Relaxed crystal structures

YFeAl2 (Cmcm), relaxed in r2SCAN:
{"group": "Cmcm", "cell": {"a": 4.086, "b": 10.35, "c": 6.977}, "sites": [["Y", "4c", 0, 0.4327, 0.25], ["Fe", "4c", 0, 0.7115, 0.25], ["Al", "8f", 0, 0.1503, 0.0559]]}

Fe2BeAl3 (Fd-3m), relaxed in r2SCAN:
{"group": "Fd-3m", "origin": 2, "cell": {"a": 10.636}, "sites": [["Fe", "32e", 0.2099, 0.2099, 0.2099], ["Al", "48f", 0.4239, 0.125, 0.125], ["Be", "16c", 0, 0, 0]]}

FePtAl (P63/mmc), relaxed in r2SCAN:
{"group": "P6_3/mmc", "cell": {"a": 4.302, "c": 5.265}, "sites": [["Fe", "2a", 0, 0, 0], ["Pt", "2d", "1/3", "2/3", 0.75], ["Al", "2c", "1/3", "2/3", 0.25]]}

Fe2Co3NiAl2 (Pn-3m), relaxed in r2SCAN:
{"group": "Pn-3m", "origin": 2, "cell": {"a": 5.697}, "sites": [["Ni", "2a", 0.25, 0.25, 0.25], ["Fe", "4b", 0, 0, 0], ["Al", "4c", 0.5, 0.5, 0.5], ["Co", "6d", 0.25, 0.75, 0.75]]}

Fe2Co4NiAl3 (R-3m), relaxed in r2SCAN:
{"group": "R-3m", "cell": {"a": 4.018, "c": 24.671}, "sites": [["Al", "3a", 0, 0, 0], ["Co", "6c", 0, 0, 0.0999], ["Al", "6c", 0, 0, 0.2012], ["Co", "6c", 0, 0, 0.2999], ["Fe", "6c", 0, 0, 0.3989], ["Ni", "3b", 0, 0, 0.5]]}
